Relaxed structures from a DFT study of interstitial Ni at the coherent twin boundary on (111) in Si (Fd-3m)

They can include metastable forms, forms that only their symmetry keeps from distorting, and reference structures, such as a clean host or a free molecule. Many lattices were held, and may come from another functional. Learned potentials proposed many of the starting structures, and made any amorphous part.

A periodic cell with the fault and a point defect at one site (1 Ni and 288 Si atoms), relaxed in r2SCAN:
289
Lattice="11.54 -6.6626 0 0 13.3252 0 0 0 37.7229" pbc="T T T"
Ni 1.206 1.522 1.264
Si 5.761 -3.325 2.34
Si 9.602 -3.324 2.343
Si 3.825 0.012 2.334
Si 7.683 0.003 2.34
Si 11.516 0.011 2.333
Si 5.783 3.332 2.344
Si 9.614 3.334 2.338
Si 3.842 6.663 2.339
Si 7.671 6.677 2.333
Si 1.928 9.981 2.344
Si 1.956 3.378 2.378
Si 11.515 6.61 2.379
Si 7.682 -4.432 3.127
Si 11.516 -4.428 3.139
Si 5.756 -1.103 3.123
Si 9.602 -1.106 3.127
Si 3.864 2.231 3.141
Si 7.698 2.22 3.13
Si 11.536 2.227 3.128
Si 1.902 5.587 3.129
Si 5.762 5.552 3.128
Si 9.575 5.552 3.129
Si 3.85 8.879 3.13
Si 1.923 12.194 3.141
Si 7.696 -4.442 5.482
Si 5.769 -1.111 5.48
Si 9.618 -1.114 5.482
Si 0.018 2.21 5.484
Si 3.858 2.219 5.493
Si 7.698 2.218 5.485
Si 1.92 5.554 5.485
Si 5.771 5.551 5.483
Si 9.613 5.553 5.485
Si 0.001 8.882 5.483
Si 3.851 8.88 5.485
Si 1.93 12.205 5.493
Si 9.623 -5.551 6.265
Si 7.693 -2.221 6.266
Si 1.936 1.102 6.27
Si 5.778 1.107 6.273
Si 9.621 1.106 6.269
Si 0.001 4.435 6.265
Si 3.847 4.443 6.266
Si 7.693 4.438 6.27
Si 11.539 4.44 6.266
Si 1.926 7.774 6.27
Si 5.775 7.771 6.269
Si 3.853 11.098 6.274
Si 9.617 -5.552 8.619
Si 7.692 -2.221 8.62
Si 1.925 1.108 8.623
Si 5.773 1.109 8.625
Si 9.618 1.109 8.622
Si -0.001 4.441 8.619
Si 3.845 4.442 8.62
Si 7.692 4.44 8.622
Si 11.538 4.442 8.62
Si 1.923 7.773 8.622
Si 5.771 7.772 8.622
Si 3.849 11.102 8.625
Si 5.772 -3.333 9.411
Si 9.616 -3.332 9.408
Si 0 0 9.408
Si 3.849 -0.002 9.411
Si 7.696 -0.002 9.411
Si 1.923 3.331 9.407
Si 5.769 3.331 9.409
Si 9.616 3.33 9.409
Si 0.001 6.661 9.409
Si 3.847 6.663 9.409
Si 7.695 6.662 9.409
Si 1.923 9.994 9.409
Si 5.77 -3.332 11.785
Si 9.616 -3.331 11.782
Si -0.001 0 11.782
Si 3.847 -0.001 11.784
Si 7.694 -0.001 11.784
Si 1.923 3.331 11.782
Si 5.769 3.331 11.783
Si 9.616 3.331 11.783
Si 0 6.662 11.783
Si 3.846 6.663 11.783
Si 7.693 6.662 11.782
Si 1.922 9.994 11.783
Si 9.616 -5.552 12.57
Si 3.846 -2.222 12.571
Si 7.693 -2.221 12.571
Si 1.923 1.11 12.57
Si 5.77 1.11 12.571
Si 9.617 1.11 12.571
Si -0.001 4.441 12.57
Si 3.845 4.442 12.57
Si 7.692 4.441 12.57
Si 1.923 7.773 12.57
Si 5.77 7.772 12.571
Si -0.001 11.104 12.57
Si 9.616 -5.552 14.923
Si 3.846 -2.221 14.924
Si 7.693 -2.221 14.924
Si 1.922 1.111 14.923
Si 5.769 1.111 14.924
Si 9.616 1.111 14.924
Si -0.001 4.442 14.923
Si 3.846 4.442 14.923
Si 7.692 4.442 14.923
Si 1.923 7.773 14.923
Si 5.769 7.773 14.924
Si -0.001 11.105 14.923
Si 7.692 -4.442 15.707
Si 1.922 -1.11 15.707
Si 5.769 -1.11 15.707
Si 9.616 -1.11 15.707
Si -0.001 2.221 15.707
Si 3.845 2.221 15.707
Si 7.692 2.221 15.707
Si 1.922 5.552 15.707
Si 5.769 5.552 15.707
Si 9.615 5.552 15.707
Si -0.001 8.884 15.707
Si 3.846 8.883 15.707
Si 7.692 -4.441 18.062
Si 11.538 -4.441 18.062
Si 1.922 -1.11 18.062
Si 5.768 -1.11 18.062
Si 9.615 -1.11 18.062
Si 3.845 2.221 18.062
Si 7.692 2.221 18.062
Si 11.539 2.221 18.062
Si 1.922 5.553 18.062
Si 5.768 5.552 18.062
Si 9.615 5.553 18.062
Si 3.845 8.884 18.062
Si 11.538 -6.662 18.847
Si 5.768 -3.331 18.847
Si 9.615 -3.331 18.847
Si 3.845 0 18.847
Si 7.692 0 18.847
Si 11.538 0 18.847
Si 1.921 3.332 18.847
Si 5.768 3.332 18.847
Si 9.615 3.332 18.847
Si 3.845 6.663 18.846
Si 7.692 6.663 18.847
Si 1.922 9.994 18.847
Si 11.538 -6.662 21.202
Si 5.768 -3.331 21.202
Si 9.614 -3.331 21.202
Si 3.844 0.001 21.202
Si 7.691 0.001 21.202
Si 11.538 0.001 21.202
Si 1.921 3.332 21.202
Si 5.768 3.332 21.202
Si 9.614 3.332 21.202
Si 3.844 6.663 21.202
Si 7.691 6.663 21.202
Si 1.921 9.995 21.202
Si 9.614 -5.552 21.986
Si 3.844 -2.22 21.986
Si 7.691 -2.22 21.986
Si 11.538 -2.22 21.986
Si 1.921 1.111 21.986
Si 5.767 1.111 21.986
Si 9.614 1.111 21.986
Si 3.844 4.442 21.986
Si 7.691 4.442 21.986
Si 11.537 4.442 21.986
Si 1.921 7.774 21.986
Si 5.767 7.774 21.986
Si 9.614 -5.551 24.341
Si 3.843 -2.22 24.341
Si 7.69 -2.22 24.341
Si 11.537 -2.22 24.341
Si 1.92 1.111 24.341
Si 5.767 1.111 24.341
Si 9.613 1.111 24.341
Si 3.844 4.443 24.341
Si 7.69 4.443 24.341
Si 11.537 4.443 24.341
Si 1.92 7.774 24.341
Si 5.767 7.774 24.34
Si 11.537 -4.441 25.125
Si 1.92 -1.11 25.125
Si 5.766 -1.11 25.124
Si 9.613 -1.109 25.125
Si 3.843 2.222 25.125
Si 7.69 2.222 25.125
Si 11.536 2.221 25.125
Si 1.92 5.553 25.125
Si 5.767 5.553 25.125
Si 9.613 5.553 25.125
Si 3.843 8.884 25.124
Si 7.69 8.884 25.125
Si 11.536 -4.441 27.478
Si 1.92 -1.109 27.478
Si 5.766 -1.109 27.477
Si 9.613 -1.108 27.478
Si 3.843 2.222 27.478
Si 7.69 2.222 27.477
Si 11.536 2.221 27.478
Si 1.92 5.553 27.478
Si 5.767 5.554 27.478
Si 9.613 5.553 27.478
Si 3.843 8.884 27.477
Si 7.689 8.884 27.478
Si 5.765 -3.33 28.264
Si 9.612 -3.33 28.264
Si 3.843 0.001 28.265
Si 7.689 0.002 28.264
Si 11.537 0.001 28.267
Si 1.919 3.333 28.266
Si 5.766 3.333 28.264
Si 9.613 3.332 28.266
Si 3.843 6.664 28.266
Si 7.69 6.663 28.266
Si 11.536 6.664 28.266
Si 1.919 9.995 28.264
Si 9.61 -3.329 30.636
Si 3.843 0.001 30.639
Si 7.688 0.002 30.637
Si 11.537 0.001 30.641
Si 1.919 3.333 30.64
Si 5.766 3.334 30.638
Si 9.613 3.332 30.64
Si 3.843 6.664 30.64
Si 7.69 6.663 30.641
Si 11.536 6.663 30.64
Si 1.918 9.994 30.638
Si 5.764 9.996 30.638
Si 11.533 -4.439 31.423
Si 5.767 -1.109 31.427
Si 9.611 -1.108 31.425
Si 3.844 2.222 31.425
Si 7.689 2.223 31.426
Si 11.536 2.222 31.428
Si 1.921 5.553 31.43
Si 5.766 5.554 31.428
Si 9.613 5.553 31.43
Si 3.842 8.885 31.426
Si 7.687 8.886 31.424
Si 1.92 12.215 31.425
Si 11.517 -4.43 33.775
Si 5.766 -1.11 33.781
Si 9.607 -1.105 33.777
Si 3.843 2.225 33.778
Si 7.686 2.224 33.779
Si 11.534 2.223 33.782
Si 1.921 5.553 33.784
Si 5.764 5.554 33.782
Si 9.614 5.552 33.784
Si 3.839 8.886 33.779
Si 7.683 8.887 33.776
Si 1.916 12.214 33.778
Si 1.904 1.121 34.533
Si 3.843 -2.218 34.564
Si 7.689 -2.22 34.566
Si 11.53 -2.211 34.561
Si 5.765 1.111 34.564
Si 9.609 1.114 34.564
Si 3.844 4.442 34.572
Si 7.688 4.444 34.566
Si 11.538 4.442 34.573
Si 1.918 7.775 34.566
Si 5.762 7.776 34.563
Si 9.602 7.775 34.561
Si 7.699 -2.225 36.923
Si 11.533 -2.209 36.914
Si 1.956 1.091 36.867
Si 5.782 1.106 36.919
Si 9.614 1.117 36.919
Si 3.86 4.428 36.93
Si 7.697 4.442 36.921
Si 1.923 7.768 36.921
Si 5.761 7.771 36.919
Si 9.602 7.772 36.914
Si 0.018 11.099 36.931
Si 3.856 11.094 36.92
Si 9.622 -3.335 37.709
Si 3.863 -0.011 37.694
Si 7.7 -0.004 37.707
Si 11.533 0.008 37.701
Si 5.782 3.323 37.712
Si 9.623 3.336 37.706
Si 1.918 3.355 37.691
Si 3.844 6.654 37.706
Si 7.682 6.664 37.7
Si 11.516 6.654 37.691
Si 1.936 9.986 37.712
Si 5.776 9.988 37.707

A periodic cell with the fault and a point defect at one site (1 Ni and 288 Si atoms), relaxed in r2SCAN:
289
Lattice="11.54 -6.6626 0 0 13.3252 0 0 0 37.7229" pbc="T T T"
Si 5.767 -3.327 2.337
Si 9.621 -3.32 2.337
Si 0.001 0.024 2.325
Si 3.868 0.033 2.336
Si 7.692 -0.008 2.335
Si 1.92 3.343 2.337
Si 5.775 3.335 2.337
Si 9.599 3.318 2.322
Si 0.001 6.676 2.341
Si 3.849 6.654 2.335
Si 7.674 6.695 2.336
Si 1.942 9.981 2.322
Si 7.696 -4.419 3.132
Si 1.982 -1.119 3.085
Si 5.77 -1.109 3.126
Si 9.62 -1.103 3.125
Si 0.001 2.233 3.121
Si 3.846 2.244 3.132
Si 7.687 2.207 3.12
Si 9.56 5.544 3.086
Si 1.922 5.56 3.125
Si 5.772 5.553 3.126
Si 0.001 8.905 3.13
Si 3.855 8.87 3.12
Ni 0.002 11.923 4.198
Si 7.691 -4.435 5.487
Si 1.943 -1.098 5.496
Si 5.763 -1.115 5.482
Si 9.617 -1.121 5.48
Si 0.001 2.21 5.478
Si 3.851 2.228 5.487
Si 7.695 2.203 5.475
Si 1.925 5.541 5.481
Si 5.779 5.547 5.482
Si 9.6 5.565 5.496
Si 0.001 8.861 5.492
Si 3.847 8.866 5.475
Si 9.611 -5.544 6.272
Si 7.689 -2.218 6.268
Si 1.932 1.118 6.272
Si 5.768 1.105 6.266
Si 9.615 1.095 6.267
Si 0.001 4.431 6.264
Si 3.853 4.445 6.268
Si 7.7 4.421 6.256
Si 1.928 7.757 6.267
Si 5.775 7.768 6.266
Si 0.002 11.063 6.32
Si 3.844 11.083 6.256
Si 9.613 -5.541 8.623
Si 3.848 -2.221 8.612
Si 7.694 -2.215 8.621
Si 1.929 1.121 8.623
Si 5.771 1.113 8.619
Si 9.619 1.113 8.62
Si 0.001 4.443 8.618
Si 3.848 4.447 8.621
Si 7.695 4.441 8.612
Si 1.923 7.775 8.62
Si 5.771 7.776 8.619
Si 0.001 11.124 8.652
Si 5.772 -3.328 9.407
Si 9.616 -3.324 9.412
Si 0.001 0.023 9.414
Si 3.849 0 9.405
Si 7.694 0.005 9.409
Si 1.926 3.339 9.412
Si 5.771 3.335 9.407
Si 9.615 3.334 9.41
Si 0.001 6.663 9.408
Si 3.848 6.667 9.409
Si 7.694 6.663 9.405
Si 1.928 9.997 9.41
Si 5.771 -3.331 11.781
Si 9.618 -3.328 11.785
Si 0.001 0.005 11.786
Si 3.848 0 11.78
Si 7.694 0.001 11.783
Si 1.925 3.335 11.785
Si 5.771 3.332 11.781
Si 9.617 3.331 11.784
Si 0.001 6.663 11.782
Si 3.848 6.664 11.783
Si 7.694 6.662 11.78
Si 1.926 9.994 11.784
Si 9.616 -5.55 12.57
Si 3.848 -2.22 12.57
Si 7.693 -2.219 12.571
Si 1.926 1.113 12.57
Si 5.77 1.111 12.569
Si 9.618 1.11 12.571
Si 0.001 4.443 12.572
Si 3.849 4.443 12.571
Si 7.694 4.442 12.57
Si 1.924 7.773 12.571
Si 5.772 7.774 12.569
Si 0.001 11.106 12.569
Si 9.617 -5.551 14.923
Si 3.848 -2.22 14.923
Si 7.694 -2.22 14.924
Si 1.926 1.111 14.923
Si 5.771 1.111 14.923
Si 9.618 1.11 14.924
Si 0.001 4.443 14.925
Si 3.849 4.443 14.924
Si 7.694 4.442 14.923
Si 1.925 7.773 14.924
Si 5.772 7.774 14.923
Si 0.001 11.105 14.922
Si 7.694 -4.441 15.708
Si 1.924 -1.11 15.707
Si 5.771 -1.11 15.707
Si 9.618 -1.11 15.708
Si 0.001 2.221 15.707
Si 3.848 2.222 15.708
Si 7.694 2.221 15.707
Si 1.925 5.552 15.708
Si 5.771 5.553 15.708
Si 9.618 5.552 15.707
Si 0.001 8.884 15.707
Si 3.848 8.884 15.707
Si 7.694 -4.442 18.063
Si 1.925 -1.111 18.062
Si 5.771 -1.111 18.062
Si 9.618 -1.111 18.063
Si 0.001 2.22 18.062
Si 3.848 2.221 18.062
Si 7.695 2.22 18.062
Si 1.925 5.552 18.063
Si 5.772 5.552 18.063
Si 9.618 5.552 18.062
Si 0.001 8.883 18.062
Si 3.848 8.883 18.062
Si 5.771 -3.332 18.847
Si 9.618 -3.332 18.847
Si 0.001 -0.001 18.846
Si 3.848 -0.001 18.847
Si 7.694 -0.001 18.847
Si 1.925 3.331 18.847
Si 5.771 3.331 18.847
Si 9.618 3.331 18.846
Si 0.001 6.662 18.847
Si 3.848 6.662 18.847
Si 7.695 6.662 18.847
Si 1.925 9.993 18.846
Si 5.771 -3.332 21.202
Si 9.618 -3.332 21.202
Si 0.001 -0.001 21.201
Si 3.848 -0.001 21.202
Si 7.695 -0.001 21.202
Si 1.925 3.33 21.202
Si 5.772 3.33 21.202
Si 9.618 3.33 21.201
Si 0.001 6.662 21.202
Si 3.848 6.661 21.202
Si 7.695 6.662 21.202
Si 1.925 9.993 21.202
Si 9.618 -5.553 21.986
Si 3.848 -2.222 21.986
Si 7.695 -2.222 21.986
Si 1.925 1.109 21.986
Si 5.771 1.109 21.986
Si 9.618 1.109 21.986
Si 0.001 4.44 21.986
Si 3.848 4.44 21.986
Si 7.695 4.441 21.986
Si 1.925 7.772 21.986
Si 5.771 7.772 21.986
Si 0.001 11.103 21.986
Si 9.618 -5.554 24.341
Si 3.848 -2.223 24.341
Si 7.695 -2.223 24.341
Si 1.925 1.109 24.341
Si 5.771 1.109 24.341
Si 9.618 1.109 24.341
Si 0.001 4.44 24.341
Si 3.848 4.44 24.341
Si 7.695 4.44 24.341
Si 1.925 7.771 24.341
Si 5.771 7.771 24.341
Si 0.001 11.102 24.341
Si 1.924 -1.112 25.125
Si 5.771 -1.112 25.125
Si 9.618 -1.112 25.125
Si 0.001 2.219 25.125
Si 3.848 2.219 25.125
Si 7.694 2.219 25.125
Si 1.925 5.55 25.125
Si 5.771 5.55 25.125
Si 9.618 5.551 25.125
Si 0.001 8.882 25.125
Si 3.848 8.882 25.125
Si 7.694 8.882 25.125
Si 5.771 -1.113 27.478
Si 9.617 -1.113 27.478
Si 0.001 2.219 27.477
Si 3.848 2.218 27.478
Si 7.695 2.219 27.478
Si 1.925 5.55 27.478
Si 5.772 5.55 27.478
Si 9.619 5.55 27.478
Si 0.001 8.881 27.478
Si 3.848 8.881 27.478
Si 7.695 8.881 27.478
Si 1.925 12.213 27.478
Si 9.618 -3.334 28.265
Si 0.002 -0.002 28.266
Si 3.848 -0.003 28.266
Si 7.694 -0.002 28.265
Si 1.925 3.328 28.265
Si 5.771 3.329 28.266
Si 9.618 3.329 28.265
Si 0.001 6.66 28.265
Si 3.848 6.66 28.265
Si 7.695 6.66 28.265
Si 1.924 9.992 28.265
Si 5.771 9.991 28.266
Si 9.618 -3.335 30.638
Si 3.848 -0.003 30.64
Si 7.694 -0.003 30.639
Si 1.925 3.327 30.638
Si 5.771 3.328 30.639
Si 9.618 3.329 30.639
Si 0.001 6.658 30.638
Si 3.848 6.66 30.639
Si 7.695 6.659 30.639
Si 1.924 9.991 30.639
Si 5.771 9.99 30.639
Si 0.001 13.323 30.64
Si 5.771 -1.114 31.427
Si 9.617 -1.115 31.425
Si 0.001 2.219 31.427
Si 3.848 2.217 31.427
Si 7.695 2.218 31.427
Si 1.925 5.548 31.425
Si 5.771 5.549 31.426
Si 9.618 5.549 31.427
Si 0.001 8.879 31.425
Si 3.848 8.881 31.427
Si 7.695 8.88 31.427
Si 1.924 12.212 31.427
Si 5.771 -1.114 33.78
Si 9.617 -1.117 33.777
Si 0 2.218 33.781
Si 3.847 2.216 33.78
Si 7.695 2.218 33.779
Si 1.925 5.546 33.777
Si 5.77 5.549 33.779
Si 9.617 5.549 33.781
Si 0.001 8.877 33.778
Si 3.847 8.881 33.78
Si 7.694 8.879 33.78
Si 1.923 12.211 33.781
Si 3.848 -2.223 34.565
Si 7.694 -2.226 34.563
Si 1.923 1.107 34.566
Si 5.772 1.107 34.563
Si 9.617 1.104 34.559
Si 0.001 4.439 34.565
Si 3.848 4.437 34.563
Si 7.694 4.44 34.565
Si 1.925 7.766 34.56
Si 5.77 7.77 34.563
Si 9.618 7.77 34.566
Si 0 11.098 34.561
Si 3.849 -2.223 36.92
Si 7.695 -2.229 36.918
Si 1.919 1.102 36.922
Si 5.773 1.106 36.917
Si 9.616 1.098 36.913
Si 0 4.439 36.921
Si 3.846 4.433 36.918
Si 7.692 4.439 36.92
Si 1.925 7.761 36.913
Si 5.768 7.768 36.917
Si 9.622 7.765 36.922
Si 0.001 11.086 36.916
Si 9.619 -3.337 37.705
Si 3.848 0 37.703
Si 7.694 -0.009 37.702
Si 1.922 3.325 37.705
Si 5.771 3.326 37.704
Si 9.613 3.317 37.693
Si 0.001 6.66 37.707
Si 3.848 6.653 37.703
Si 7.693 6.663 37.702
Si 1.928 9.98 37.693
Si 5.771 9.989 37.704
Si 0.001 13.301 37.703

A periodic cell with the fault and a point defect at one site (1 Ni and 288 Si atoms), relaxed in r2SCAN:
289
Lattice="11.54 -6.6626 0 0 13.3252 0 0 0 37.7229" pbc="T T T"
Si 5.771 -3.33 2.348
Si 9.618 -3.331 2.349
Si 0 0.001 2.348
Si 3.847 0.001 2.347
Si 7.694 0.001 2.348
Si 1.924 3.332 2.347
Si 5.77 3.332 2.35
Si 9.617 3.332 2.348
Si 0.001 6.663 2.348
Si 3.847 6.664 2.348
Si 7.694 6.663 2.348
Si 1.924 9.995 2.349
Si 7.694 -4.441 3.132
Si 1.924 -1.109 3.132
Si 5.77 -1.109 3.132
Si 9.617 -1.109 3.132
Si 0.001 2.221 3.132
Si 3.846 2.222 3.132
Si 7.694 2.222 3.132
Si 1.924 5.553 3.132
Si 5.771 5.553 3.132
Si 9.617 5.553 3.132
Si 0 8.884 3.132
Si 3.848 8.884 3.132
Si 7.693 -4.441 5.487
Si 1.923 -1.11 5.487
Si 5.77 -1.11 5.487
Si 9.617 -1.11 5.487
Si 0 2.221 5.487
Si 3.846 2.221 5.487
Si 7.693 2.221 5.487
Si 1.924 5.553 5.487
Si 5.77 5.553 5.486
Si 9.617 5.553 5.487
Si 0 8.884 5.487
Si 3.847 8.884 5.487
Si 9.617 -5.551 6.27
Si 3.847 -2.22 6.27
Si 7.693 -2.22 6.27
Si 1.924 1.111 6.271
Si 5.77 1.111 6.27
Si 9.617 1.111 6.27
Si 0 4.442 6.27
Si 3.847 4.442 6.27
Si 7.694 4.442 6.27
Si 1.924 7.774 6.27
Si 5.77 7.774 6.27
Si 0 11.105 6.27
Si 9.616 -5.552 8.623
Si 3.846 -2.221 8.623
Si 7.693 -2.221 8.623
Si 1.923 1.11 8.623
Si 5.769 1.11 8.623
Si 9.616 1.11 8.623
Si 0 4.442 8.623
Si 3.846 4.442 8.623
Si 7.693 4.442 8.623
Si 1.923 7.773 8.623
Si 5.77 7.773 8.623
Si 0 11.104 8.623
Si 5.77 -3.331 9.41
Si 9.617 -3.331 9.41
Si 0 0 9.41
Si 3.846 0 9.41
Si 7.693 0 9.41
Si 1.923 3.331 9.41
Si 5.77 3.331 9.41
Si 9.617 3.331 9.41
Si 0 6.663 9.41
Si 3.847 6.663 9.41
Si 7.693 6.663 9.41
Si 1.923 9.994 9.41
Si 5.77 -3.331 11.783
Si 9.616 -3.331 11.784
Si 0 0 11.783
Si 3.846 0 11.783
Si 7.693 0 11.783
Si 1.923 3.331 11.783
Si 5.769 3.331 11.784
Si 9.616 3.331 11.783
Si 0 6.662 11.783
Si 3.846 6.663 11.783
Si 7.693 6.663 11.783
Si 1.923 9.994 11.784
Si 9.616 -5.552 12.571
Si 3.846 -2.221 12.571
Si 7.693 -2.221 12.571
Si 1.923 1.11 12.57
Si 5.769 1.11 12.57
Si 9.616 1.11 12.57
Si 0 4.441 12.571
Si 3.846 4.442 12.571
Si 7.693 4.442 12.571
Si 1.923 7.773 12.571
Si 5.769 7.773 12.57
Si -0.001 11.104 12.57
Si 9.617 -5.553 14.923
Si 3.846 -2.22 14.923
Si 7.693 -2.221 14.924
Si 1.923 1.11 14.923
Si 5.769 1.11 14.923
Si 9.616 1.11 14.922
Si 0 4.442 14.923
Si 3.846 4.442 14.923
Si 7.693 4.442 14.923
Si 1.923 7.773 14.923
Si 5.77 7.773 14.922
Si -0.001 11.105 14.923
Si 7.693 -4.442 15.706
Si 1.923 -1.11 15.707
Si 5.769 -1.111 15.708
Si 9.617 -1.11 15.706
Si 0 2.221 15.707
Si 3.846 2.221 15.707
Si 7.693 2.22 15.706
Si 1.923 5.552 15.708
Si 5.769 5.552 15.706
Si 9.616 5.552 15.708
Si -0.001 8.884 15.706
Si 3.846 8.884 15.706
Si 7.693 -4.443 18.06
Si 1.923 -1.11 18.061
Si 5.77 -1.111 18.063
Si 9.617 -1.11 18.06
Si 0 2.221 18.062
Si 3.846 2.221 18.061
Si 7.693 2.22 18.06
Si 1.923 5.552 18.063
Si 5.769 5.552 18.06
Si 9.616 5.552 18.063
Si -0.001 8.884 18.06
Si 3.847 8.884 18.06
Si 5.771 -3.332 18.845
Si 9.616 -3.331 18.844
Si 0 0 18.847
Si 3.846 0 18.847
Si 7.695 -0.001 18.845
Si 1.923 3.331 18.847
Si 5.77 3.331 18.844
Si 9.615 3.33 18.845
Si -0.001 6.664 18.845
Si 3.847 6.664 18.845
Si 7.692 6.662 18.845
Si 1.923 9.994 18.844
Si 5.772 -3.333 21.2
Si 9.617 -3.331 21.198
Si 0.001 0 21.202
Si 3.846 0 21.202
Si 7.696 -0.001 21.2
Si 1.924 3.33 21.202
Si 5.77 3.331 21.198
Si 9.615 3.329 21.2
Si 0 6.665 21.2
Si 3.847 6.665 21.2
Si 7.691 6.661 21.2
Si 1.923 9.994 21.198
Si 3.849 -2.223 21.98
Si 7.694 -2.222 21.986
Si 1.923 1.11 21.992
Si 5.773 1.11 21.98
Si 9.617 1.11 21.99
Si -0.001 4.444 21.98
Si 3.847 4.444 21.98
Si 7.692 4.441 21.985
Si 11.538 4.439 21.98
Si 1.923 7.774 21.985
Si 5.77 7.773 21.99
Si 9.614 7.772 21.98
Si 9.612 -5.55 24.332
Si 7.696 -2.222 24.342
Si 11.536 -2.219 24.332
Si 5.775 1.113 24.332
Si 9.617 1.11 24.347
Si 3.852 4.444 24.332
Si 7.692 4.44 24.341
Si 1.924 7.775 24.341
Si 5.77 7.773 24.347
Si 0 11.098 24.333
Si 3.847 11.099 24.332
Si 1.924 1.11 24.351
Si 7.694 -4.442 25.131
Si 11.531 -4.438 25.113
Si 5.768 -1.11 25.111
Si 9.617 -1.112 25.131
Si 3.856 2.225 25.113
Si 7.694 2.221 25.131
Si 1.924 5.549 25.111
Si 5.771 5.551 25.131
Si 9.619 5.553 25.111
Si 0.001 8.883 25.131
Si 3.846 8.883 25.131
Si 1.924 12.204 25.113
Si 7.699 -4.443 27.487
Si 11.514 -4.425 27.461
Si 5.788 -1.12 27.461
Si 9.621 -1.117 27.487
Si 3.875 2.237 27.461
Si 7.69 2.22 27.487
Si 5.769 5.547 27.487
Si 9.602 5.543 27.46
Si 1.925 5.571 27.46
Si 0.003 8.887 27.487
Si 3.845 8.888 27.487
Si 1.925 12.182 27.462
Ni 1.924 1.11 28.071
Si 5.772 -3.333 28.271
Si 9.617 -3.333 28.293
Si 3.898 -0.031 28.302
Si 7.698 -0.002 28.27
Si 5.771 3.33 28.293
Si 9.616 3.33 28.27
Si 1.924 3.39 28.3
Si 11.491 6.633 28.301
Si 0.001 6.664 28.271
Si 3.848 6.665 28.271
Si 7.692 6.661 28.271
Si 1.923 9.993 28.293
Si 5.773 -3.331 30.647
Si 7.694 -0.003 30.647
Si 9.617 3.331 30.647
Si 0.003 6.662 30.647
Si 3.846 6.662 30.647
Si 7.695 6.659 30.647
Si 9.619 -3.333 30.662
Si 3.861 -0.009 30.668
Si 1.925 3.342 30.667
Si 5.77 3.329 30.663
Si 11.529 6.654 30.668
Si 1.925 9.994 30.662
Si 1.925 -1.109 31.442
Si 9.62 -1.109 31.438
Si 0.004 2.218 31.441
Si 3.847 2.218 31.442
Si 7.697 2.217 31.438
Si 11.539 2.22 31.438
Si 5.77 5.554 31.438
Si 3.851 8.882 31.438
Si 7.693 8.88 31.438
Si 5.783 -1.118 31.453
Si 9.608 5.545 31.453
Si 1.925 5.562 31.452
Si 1.924 -1.111 33.794
Si 5.776 -1.114 33.802
Si 9.618 -1.11 33.792
Si 0.002 2.22 33.793
Si 3.847 2.22 33.794
Si 7.695 2.219 33.792
Si 9.613 5.548 33.802
Si 1.925 5.557 33.802
Si 5.771 5.552 33.792
Si 0 8.883 33.792
Si 3.849 8.883 33.792
Si 7.694 8.882 33.792
Si 9.617 -5.553 34.577
Si 3.848 -2.222 34.577
Si 7.699 -2.224 34.581
Si 1.924 1.11 34.578
Si 5.772 1.11 34.577
Si 9.618 1.11 34.578
Si 0.001 4.442 34.577
Si 3.848 4.442 34.577
Si 7.691 4.439 34.581
Si 1.925 7.777 34.58
Si 5.771 7.772 34.578
Si 0.001 11.103 34.577
Si 9.617 -5.552 36.932
Si 3.848 -2.221 36.932
Si 7.696 -2.222 36.934
Si 1.924 1.11 36.932
Si 5.771 1.111 36.932
Si 9.618 1.11 36.932
Si 0.001 4.442 36.932
Si 3.848 4.442 36.932
Si 7.692 4.44 36.934
Si 1.924 7.775 36.934
Si 5.771 7.773 36.932
Si 0.001 11.104 36.932
Si 5.771 -3.331 37.716
Si 9.619 -3.332 37.718
Si 0.001 0 37.716
Si 3.848 0 37.715
Si 7.694 0 37.716
Si 1.924 3.332 37.715
Si 5.77 3.331 37.719
Si 9.617 3.331 37.716
Si 0.001 6.663 37.716
Si 3.847 6.663 37.716
Si 7.694 6.662 37.716
Si 1.924 9.995 37.718
